Relaxed structures: P-3m1 La2O3(0001) on Fm-3m Li2Te(111)

4 cells of La2O3(0001) on 3 of Li2Te(111), with [2-1-10] along [1-21]; the film is strained by +1.2% and +1.2% in the plane and −1.5% along its normal. The learned potential PET-MAD placed the film on the substrate, for up to three pairs of terminations. DFT then relaxed up to 6 Å on each side of the interface, with the rest of the substrate held and the rest of the film rigid, and the same atoms of each slab alone.

The interface (24 La, 30 Li, 36 O and 15 Te atoms), relaxed in r2SCAN+rVV10:
105
Lattice="0 7.9413 0 -6.8773 -3.9706 0 0 0 48" pbc="T T F"
Li -6.871 1.327 6.614
Li -2.286 1.327 6.614
Li -4.578 5.297 6.614
Te -6.872 -1.322 7.281
Te -4.58 2.649 7.281
Te -2.288 6.619 7.281
Li -6.87 -3.966 8.247
Li -4.577 0.005 8.247
Li -2.285 3.975 8.247
Li -2.293 -1.324 10.092
Li -4.586 2.646 10.092
Li -0.001 2.646 10.092
Te -4.585 0 11.03
Te 0 0 11.03
Te -2.292 3.971 11.03
Li -4.585 -2.647 11.966
Li -2.292 1.324 11.966
Li 0 5.294 11.966
Li -4.585 0 13.838
Li 0 0 13.838
Li -2.292 3.971 13.838
Te -4.585 -2.647 14.774
Te -2.292 1.324 14.774
Te 0 5.294 14.774
Li -2.292 -1.324 15.71
Li -4.585 2.647 15.71
Li 0 2.647 15.71
Li -4.585 -2.647 17.581
Li -2.292 1.324 17.581
Li 0 5.294 17.581
Te -6.85 -1.306 18.51
Te -2.322 -1.307 18.509
Te -4.584 2.614 18.51
Li 0 0 19.38
Li -2.293 3.971 19.361
Li -4.585 0 19.484
Li -6.756 -1.264 21.332
Li -2.408 -1.236 21.33
Li -4.607 2.514 21.334
Te -0.006 0.004 22.081
Te -2.298 3.976 22.071
Te -4.589 0.002 22.755
Li -1.777 1.656 23.265
Li -4.569 4.694 23.263
Li -0.557 5.592 23.267
O -1.302 1.858 25.062
O -4.642 4.175 25.059
O -0.969 5.911 25.062
La -5.927 -1.939 25.816
La -2.244 -0.169 25.816
La -5.618 2.141 25.814
La -2.304 3.981 25.755
O -4.599 0.013 26.164
O -0.01 0.011 27.102
O -3.418 2.358 27.29
O -0.343 3.832 27.293
O -3.159 5.757 27.291
La -4.6 0.012 28.696
La -1.211 2.044 28.774
La -4.533 4.003 28.773
La -1.175 5.899 28.773
O -5.74 -1.949 29.328
O -2.329 0.004 29.326
O -5.727 1.982 29.328
O -2.307 3.982 29.534
O -4.599 0.012 31.2
O -1.161 1.997 31.2
O -4.599 3.983 31.2
O -1.161 5.968 31.2
La -5.745 -1.973 31.839
La -2.306 0.013 31.839
La -5.745 1.998 31.839
La -2.306 3.983 31.839
O -3.452 -1.976 33.305
O -0.013 0.009 33.305
O -3.452 1.995 33.305
O -0.013 3.98 33.305
La -4.598 0.014 34.771
La -1.159 1.999 34.771
La -4.598 3.984 34.771
La -1.159 5.97 34.771
O -5.745 -1.973 35.411
O -2.306 0.013 35.411
O -5.745 1.998 35.411
O -2.306 3.983 35.411
O -4.597 0.013 37.175
O -1.158 1.998 37.175
O -4.597 3.983 37.175
O -1.158 5.969 37.175
La -5.747 -1.975 37.83
La -2.309 0.01 37.83
La -5.747 1.996 37.83
La -2.309 3.981 37.83
O -3.448 -1.97 39.294
O -0.009 0.015 39.294
O -3.448 2 39.294
O -0.009 3.986 39.294
La -4.602 0.01 40.805
La -1.163 1.996 40.805
La -4.602 3.981 40.805
La -1.163 5.966 40.805
O -5.746 -1.974 41.405
O -2.308 0.012 41.405
O -5.746 1.997 41.405
O -2.308 3.982 41.405

The strained slab of P-3m1 La2O3(0001) alone (24 La and 36 O atoms), relaxed in r2SCAN+rVV10:
60
Lattice="0 7.9413 0 -6.8773 -3.9706 0 0 0 30.24" pbc="T T F"
O -4.603 0.017 7.072
O -1.164 2.003 7.072
O -4.603 3.988 7.072
O -1.164 5.973 7.072
La -5.748 -1.967 7.652
La -2.31 0.019 7.652
La -5.748 2.004 7.652
La -2.31 3.989 7.652
O -3.457 -1.969 9.135
O -0.018 0.016 9.135
O -3.457 2.002 9.135
O -0.018 3.987 9.135
La -4.604 0.017 10.592
La -1.165 2.002 10.592
La -4.604 3.988 10.592
La -1.165 5.973 10.592
O -5.75 -1.968 11.232
O -2.311 0.017 11.232
O -5.75 2.003 11.232
O -2.311 3.988 11.232
O -4.604 0.017 13.016
O -1.165 2.002 13.016
O -4.604 3.988 13.016
O -1.165 5.973 13.016
La -5.749 -1.968 13.655
La -2.31 0.018 13.655
La -5.749 2.003 13.655
La -2.31 3.988 13.655
O -3.456 -1.971 15.121
O -0.018 0.014 15.121
O -3.456 2 15.121
O -0.018 3.985 15.121
La -4.602 0.019 16.587
La -1.163 2.004 16.587
La -4.602 3.989 16.587
La -1.163 5.975 16.587
O -5.749 -1.968 17.227
O -2.31 0.018 17.227
O -5.749 2.003 17.227
O -2.31 3.988 17.227
O -4.601 0.018 18.991
O -1.162 2.003 18.991
O -4.601 3.988 18.991
O -1.162 5.974 18.991
La -5.752 -1.97 19.646
La -2.313 0.015 19.646
La -5.752 2.001 19.646
La -2.313 3.986 19.646
O -3.452 -1.965 21.11
O -0.013 0.02 21.11
O -3.452 2.005 21.11
O -0.013 3.991 21.11
La -4.606 0.015 22.621
La -1.167 2.001 22.621
La -4.606 3.986 22.621
La -1.167 5.971 22.621
O -5.751 -1.969 23.221
O -2.312 0.016 23.221
O -5.751 2.002 23.221
O -2.312 3.987 23.221
